Relaxed structures from a DFT study of one Mg atom on free-standing monolayer 1T-ZrS2 with one S vacancy in the upper face

They can include metastable forms and reference structures, such as a clean host or a free molecule. Learned potentials proposed many of the starting structures, and made any amorphous part.

A slab (MgS31Zr16), relaxed in r2SCAN+rVV10:
48
Lattice="14.7135 0 0 -7.3568 12.7423 0 0 0 17" pbc="T T F"
S -0.002 2.152 6.739
S 3.851 2.229 6.805
S 10.863 2.227 6.801
S -5.541 11.616 6.808
S 5.539 11.616 6.814
S -1.905 5.313 6.907
S 1.906 5.321 6.924
S 0.003 8.487 6.917
S -1.827 11.701 6.935
S 1.835 11.699 6.929
S 7.359 2.175 7.014
S 5.559 5.329 7.047
S 7.354 8.386 6.954
S -3.722 8.453 6.963
S 3.722 8.456 6.968
S 9.157 5.332 7.06
Zr 1.999 1.096 7.906
Zr 12.71 1.093 7.903
Zr -0.006 4.319 8.214
Zr 7.35 10.46 8.197
Zr -3.654 10.603 8.335
Zr 3.648 10.602 8.344
Zr 5.559 1.061 8.422
Zr 9.156 1.059 8.426
Zr 3.72 4.28 8.428
Zr 10.992 4.279 8.422
Zr -1.832 7.449 8.382
Zr 1.831 7.445 8.382
Zr -0.002 10.612 8.353
Zr 5.487 7.402 8.529
Zr 9.223 7.411 8.526
Zr 7.354 4.252 8.581
S 3.509 0.05 9.684
S 11.198 0.052 9.689
S 1.75 3.035 9.72
S 12.955 3.038 9.711
S -0.006 6.301 9.795
S -1.866 9.575 9.818
S 1.853 9.575 9.812
S -5.574 9.667 9.798
S 5.572 9.667 9.809
S 5.465 3.147 9.908
S 9.242 3.154 9.919
S -3.641 6.35 9.912
S 3.621 6.352 9.914
S -0.009 12.712 9.873
S 7.355 6.387 9.987
Mg -0.004 1.341 10.261

A slab (MgS31Zr16), relaxed in r2SCAN+rVV10:
48
Lattice="14.7135 0 0 -7.3568 12.7423 0 0 0 17" pbc="T T F"
S 7.354 8.215 6.733
S -5.444 11.745 6.712
S 5.437 11.747 6.715
S -0.005 2.133 6.903
S -3.689 8.458 6.948
S 3.785 2.198 6.96
S 10.926 2.196 6.962
S -1.878 5.295 7.004
S 1.873 5.297 7.005
S -0.001 8.502 6.967
S 3.686 8.461 6.953
S -1.794 11.765 6.962
S 1.793 11.763 6.965
S 7.355 2.147 7.13
S 5.531 5.257 7.07
S 9.178 5.254 7.067
Zr 7.352 10.453 7.646
Zr 1.945 1.139 8.161
Zr 12.762 1.14 8.167
Zr -3.628 10.617 8.268
Zr 3.627 10.618 8.279
Zr -0.001 4.268 8.412
Zr -1.834 7.435 8.409
Zr 1.83 7.435 8.41
Zr 5.506 7.391 8.422
Zr 9.204 7.387 8.417
Zr -0.001 10.603 8.424
Zr 5.54 1.06 8.545
Zr 9.165 1.059 8.546
Zr 3.685 4.278 8.54
Zr 11.026 4.278 8.54
Zr 7.355 4.242 8.63
S 5.708 9.77 9.617
S 9.013 9.76 9.615
S 1.788 3.059 9.828
S 12.92 3.06 9.83
S -1.906 9.592 9.832
S 1.9 9.591 9.835
S -3.845 12.705 9.779
S 3.834 12.709 9.782
S -3.692 6.431 9.92
S -0.003 6.363 9.859
S 3.687 6.431 9.922
S 7.356 6.462 9.918
S 5.484 3.168 10.018
S 9.222 3.169 10.019
S -0.005 12.709 9.965
Mg 7.401 11.707 10.288

A slab (MgS31Zr16), relaxed in r2SCAN+rVV10:
48
Lattice="14.7135 0 0 -7.3568 12.7423 0 0 0 17" pbc="T T F"
S 10.889 2.208 6.432
S 3.822 2.231 6.498
S 7.336 8.317 6.497
S 7.329 2.185 6.625
S -1.816 5.316 6.613
S 9.13 5.303 6.624
S -3.679 8.474 6.626
S 0.021 8.483 6.642
S -5.591 11.723 6.632
S -1.822 11.691 6.627
S 1.846 11.657 6.611
S 5.549 11.709 6.65
S -0.009 2.082 6.651
S 1.875 5.33 6.654
S 5.512 5.312 6.683
S 3.679 8.453 6.653
Zr 12.622 1.207 7.71
Zr 2.113 1.212 7.793
Zr 7.364 10.307 7.791
Zr 9.074 1.031 7.984
Zr 11.001 4.369 7.985
Zr -3.674 10.616 8.036
Zr 5.594 1.058 8.109
Zr 0.067 4.317 8.064
Zr -1.831 7.448 8.076
Zr 1.818 7.445 8.128
Zr 9.237 7.369 8.108
Zr 3.652 10.525 8.063
Zr -0.008 10.604 8.075
Zr 3.708 4.312 8.179
Zr 7.294 4.284 8.158
Zr 5.477 7.375 8.178
S 3.6 0.039 9.44
S 9.122 9.606 9.439
S 11.123 0.026 9.503
S 1.821 3.079 9.462
S 12.895 3.095 9.504
S -1.874 9.577 9.522
S 5.601 9.626 9.46
S 7.386 0.001 9.57
S 5.523 3.169 9.598
S 9.199 3.183 9.602
S -3.665 6.345 9.571
S -0.023 6.347 9.567
S 7.374 6.375 9.598
S 1.849 9.589 9.566
S 3.676 6.373 9.654
Mg 11.041 2.119 10.568

A slab (MgS31Zr16), relaxed in r2SCAN+rVV10:
48
Lattice="14.7135 0 0 -7.3568 12.7423 0 0 0 17" pbc="T T F"
S -5.516 11.678 6.729
S -0.082 2.14 6.789
S 3.833 2.227 6.822
S 7.344 8.309 6.822
S 5.462 11.741 6.791
S 10.907 2.197 6.946
S 1.853 5.31 6.914
S -3.728 8.443 6.901
S -0.029 8.512 6.919
S 3.684 8.482 6.915
S -1.819 11.748 6.901
S 7.367 2.166 7.038
S -1.925 5.305 6.955
S 5.534 5.299 7.025
S 9.163 5.279 7.039
S 1.8 11.755 6.957
Zr 1.919 1.189 7.91
Zr 7.286 10.485 7.913
Zr 12.705 1.159 8.165
Zr -3.647 10.601 8.21
Zr -0.025 4.3 8.321
Zr 1.805 7.454 8.331
Zr 3.622 10.615 8.325
Zr 5.534 1.103 8.433
Zr 3.673 4.293 8.432
Zr -1.857 7.448 8.362
Zr 5.475 7.415 8.433
Zr 9.168 7.398 8.434
Zr -0.021 10.629 8.364
Zr 9.124 1.071 8.514
Zr 10.992 4.305 8.513
Zr 7.339 4.256 8.575
S 3.484 0.009 9.727
S 1.763 3.033 9.672
S 5.611 9.698 9.674
S 9.091 9.721 9.727
S 11.14 0.01 9.787
S 12.919 3.091 9.785
S -0.021 6.363 9.805
S -1.92 9.603 9.776
S 1.835 9.579 9.805
S 5.428 3.177 9.93
S -3.682 6.434 9.892
S 3.626 6.401 9.855
S 7.321 6.453 9.93
S -0.056 12.715 9.894
S 9.19 3.19 9.975
Mg -6.207 12.08 10.271

A slab (MgS31Zr16), relaxed in r2SCAN+rVV10:
48
Lattice="14.7135 0 0 -7.3568 12.7423 0 0 0 17" pbc="T T F"
Mg 7.355 10.625 6.342
S 3.815 2.188 7.406
S 10.895 2.187 7.407
S -0.002 2.025 7.538
S -1.867 5.324 7.504
S 1.863 5.324 7.504
S -0.002 8.493 7.526
S 7.355 2.146 7.58
S 5.541 5.357 7.583
S 9.168 5.357 7.584
S -3.72 8.516 7.611
S 3.716 8.516 7.611
S 7.355 8.546 7.597
S -1.864 11.667 7.587
S 1.861 11.667 7.587
S -5.657 11.616 7.733
S 5.654 11.615 7.735
Zr 2.087 1.249 8.747
Zr 12.623 1.249 8.75
Zr -0.002 4.267 8.91
Zr 5.587 1.072 9.044
Zr 9.123 1.072 9.044
Zr 3.718 4.336 9.017
Zr 10.992 4.336 9.018
Zr -1.824 7.419 8.971
Zr 1.82 7.418 8.972
Zr -0.002 10.616 8.981
Zr 7.354 4.273 9.068
Zr 5.45 7.385 9.13
Zr 9.26 7.385 9.129
Zr -3.605 10.586 9.104
Zr 3.601 10.585 9.105
Zr 7.354 10.28 9.37
S 3.588 0.066 10.387
S 11.121 0.066 10.388
S 1.823 3.121 10.351
S 12.887 3.122 10.352
S -0.002 6.324 10.407
S 5.497 3.195 10.476
S 9.212 3.195 10.476
S -3.625 6.367 10.539
S 3.621 6.367 10.539
S 7.355 6.361 10.517
S -1.805 9.526 10.486
S 1.8 9.526 10.487
S -0.002 12.727 10.51
S -5.413 9.537 10.657
S 5.409 9.536 10.658

A slab (MgS31Zr16), relaxed in r2SCAN+rVV10:
48
Lattice="14.7135 0 0 -7.3568 12.7423 0 0 0 17" pbc="T T F"
Mg 3.665 10.612 6.428
S 3.835 2.214 7.394
S 10.876 2.171 7.385
S 7.32 8.333 7.396
S -1.843 5.312 7.486
S 1.852 5.343 7.54
S 5.541 5.314 7.543
S 9.159 5.289 7.494
S -3.686 8.494 7.486
S -1.807 11.682 7.541
S -0.033 2.026 7.562
S 7.37 2.145 7.556
S 0.029 8.516 7.556
S 3.681 8.563 7.625
S 1.901 11.648 7.627
S -5.631 11.71 7.575
S 5.475 11.656 7.599
Zr 2.12 1.235 8.707
Zr 12.597 1.278 8.762
Zr 7.393 10.27 8.772
Zr -1.867 7.423 8.924
Zr 5.61 1.063 9.033
Zr -0.007 4.241 8.952
Zr 3.733 4.337 9.032
Zr 7.356 4.261 9.035
Zr 10.994 4.342 8.964
Zr 1.77 7.376 9.043
Zr 9.247 7.353 8.97
Zr -3.694 10.61 8.95
Zr -0.094 10.58 9.039
Zr 9.124 1.152 9.07
Zr 5.551 7.327 9.076
Zr 3.665 10.606 9.436
S 3.6 0.045 10.339
S 1.837 3.099 10.351
S 12.864 3.155 10.365
S -0.043 6.333 10.434
S -1.895 9.538 10.443
S 9.163 9.562 10.37
S 11.138 0.118 10.481
S 5.521 3.186 10.471
S 9.222 3.221 10.483
S -3.658 6.378 10.465
S 3.655 6.402 10.505
S 7.401 6.376 10.491
S 5.669 9.59 10.503
S 0.026 12.721 10.497
S 1.773 9.518 10.572

A slab (MgS31Zr16), relaxed in r2SCAN+rVV10:
48
Lattice="14.7135 0 0 -7.3568 12.7423 0 0 0 17" pbc="T T F"
Mg -0.001 0.001 6.456
S 10.886 2.21 7.449
S 7.355 8.326 7.45
S -0.002 2.079 7.53
S 3.823 2.209 7.45
S -0.002 8.496 7.535
S -5.559 11.704 7.53
S 5.555 11.705 7.529
S 7.355 2.159 7.604
S -1.858 5.305 7.554
S 1.854 5.305 7.554
S 5.545 5.293 7.604
S 9.164 5.294 7.604
S -3.693 8.484 7.555
S 3.689 8.484 7.554
S -1.838 11.699 7.555
S 1.833 11.699 7.554
Zr 2.161 1.249 8.832
Zr 12.548 1.25 8.83
Zr 7.354 10.246 8.83
Zr -0.002 4.369 9.023
Zr -1.845 7.432 8.968
Zr 1.84 7.432 8.968
Zr -3.577 10.56 9.024
Zr -0.002 10.624 8.968
Zr 3.572 10.56 9.022
Zr 5.611 1.065 9.076
Zr 9.099 1.065 9.076
Zr 7.355 4.249 9.132
Zr 3.725 4.33 9.076
Zr 10.984 4.33 9.076
Zr 5.469 7.351 9.076
Zr 9.24 7.351 9.076
S 3.597 0.005 10.402
S 11.114 0.005 10.4
S 1.8 3.115 10.401
S 12.909 3.115 10.4
S 5.559 9.625 10.4
S 9.149 9.626 10.4
S 5.499 3.177 10.534
S 9.21 3.177 10.534
S -3.642 6.394 10.544
S -0.002 6.383 10.466
S 3.638 6.394 10.544
S 7.355 6.391 10.534
S -1.831 9.552 10.467
S 1.828 9.553 10.466
S -0.002 12.699 10.544

A slab (MgS31Zr16), relaxed in r2SCAN+rVV10:
48
Lattice="14.7135 0 0 -7.3568 12.7423 0 0 0 17" pbc="T T F"
S -0.312 2.349 6.44
Mg 1.64 1.105 6.554
S 10.796 2.243 6.699
S 1.78 5.335 6.74
S -2.014 5.393 6.885
S -0.071 8.532 6.857
S 3.719 8.505 6.882
S 1.842 11.631 6.877
S 7.349 2.16 7.015
S 5.554 5.326 6.985
S 7.407 8.482 7.05
S 5.751 11.63 7.006
S 3.77 2.033 7.071
S 9.061 5.348 7.094
S -2.051 11.539 7.185
S -3.82 8.681 7.26
Zr 12.601 1.245 7.881
Zr -0.06 4.304 8.175
Zr 1.828 7.449 8.237
Zr 3.527 4.369 8.299
Zr -1.876 7.428 8.33
Zr 3.668 10.634 8.311
Zr 9.114 0.997 8.364
Zr 10.906 4.282 8.424
Zr 5.405 7.332 8.426
Zr 0.052 10.563 8.395
S -5.693 12.305 8.387
Zr 5.78 0.832 8.505
Zr 7.211 4.166 8.562
Zr 7.283 10.336 8.555
Zr 9.155 7.34 8.658
Zr -3.587 10.567 9.02
Zr 3.052 1.497 9.478
S 11.182 0.061 9.626
S 12.893 3.026 9.576
S -0.024 6.361 9.676
S 1.639 3.458 9.846
S 1.906 9.5 9.773
S 5.232 3.044 9.851
S 9.165 3.12 9.865
S 11.066 6.291 9.948
S 3.567 6.404 9.861
S 5.453 9.553 9.918
S 7.214 6.31 9.97
S -1.664 9.389 10.023
S 0.244 12.58 9.982
S 9.104 9.459 10.146
S -2.97 12.489 10.56
